Relaxed crystal structures

K3OCl (Pm-3m), relaxed in r2SCAN:
{"group": "Pm-3m", "cell": {"a": 5.138}, "sites": [["O", "1a", 0, 0, 0], ["Cl", "1b", 0.5, 0.5, 0.5], ["K", "3d", 0.5, 0, 0]]}

K3OCl (R-3c), relaxed in r2SCAN:
{"group": "R-3c", "cell": {"a": 7.303, "c": 17.409}, "sites": [["K", "18e", 0.4363, 0, 0.25], ["O", "6b", 0, 0, 0], ["Cl", "6a", 0, 0, 0.25]]}

K4OCl2 (I4/mmm), relaxed in r2SCAN:
{"group": "I4/mmm", "cell": {"a": 5.079, "c": 15.866}, "sites": [["O", "2a", 0, 0, 0], ["K", "4c", 0, 0.5, 0], ["K", "4e", 0, 0, 0.1595], ["Cl", "4e", 0, 0, 0.3577]]}

K3OCl (R-3), relaxed in r2SCAN:
{"group": "R-3", "cell": {"a": 7.084, "c": 20.249}, "sites": [["O", "6c", 0, 0, 0.157], ["Cl", "6c", 0, 0, 0.3619], ["K", "18f", 0.3154, 0.055, 0.238]]}

Rb3OCl (R-3c), relaxed in r2SCAN:
{"group": "R-3c", "cell": {"a": 7.731, "c": 18.188}, "sites": [["Rb", "18e", 0.4285, 0, 0.25], ["O", "6b", 0, 0, 0], ["Cl", "6a", 0, 0, 0.25]]}

K2Na2OCl2 (I4/mmm), relaxed in r2SCAN:
{"group": "I4/mmm", "cell": {"a": 4.503, "c": 16.067}, "sites": [["O", "2a", 0, 0, 0], ["Na", "4c", 0, 0.5, 0], ["K", "4e", 0, 0, 0.1596], ["Cl", "4e", 0, 0, 0.3605]]}

Na3OCl (R-3), relaxed in r2SCAN:
{"group": "R-3", "cell": {"a": 6.252, "c": 17.562}, "sites": [["O", "6c", 0, 0, 0.156], ["Cl", "6c", 0, 0, 0.3643], ["Na", "18f", 0.3156, 0.0534, 0.2351]]}

K3OCl (Cmcm), relaxed in r2SCAN:
{"group": "Cmcm", "cell": {"a": 3.985, "b": 13.573, "c": 9.731}, "sites": [["O", "4a", 0, 0, 0], ["Cl", "4c", 0, 0.2541, 0.25], ["K", "4c", 0, 0.9318, 0.25], ["K", "8f", 0, 0.6225, 0.049]]}

Cs3OCl (Cmcm), relaxed in r2SCAN:
{"group": "Cmcm", "cell": {"a": 4.297, "b": 14.676, "c": 11.105}, "sites": [["O", "4a", 0, 0, 0], ["Cl", "4c", 0, 0.2526, 0.25], ["Cs", "4c", 0, 0.9381, 0.25], ["Cs", "8f", 0, 0.6292, 0.0413]]}

Cs3OCl (R-3), relaxed in r2SCAN:
{"group": "R-3", "cell": {"a": 7.698, "c": 22.591}, "sites": [["O", "6c", 0, 0, 0.1669], ["Cl", "6c", 0, 0, 0.3709], ["Cs", "18f", 0.3262, 0.0847, 0.2434]]}
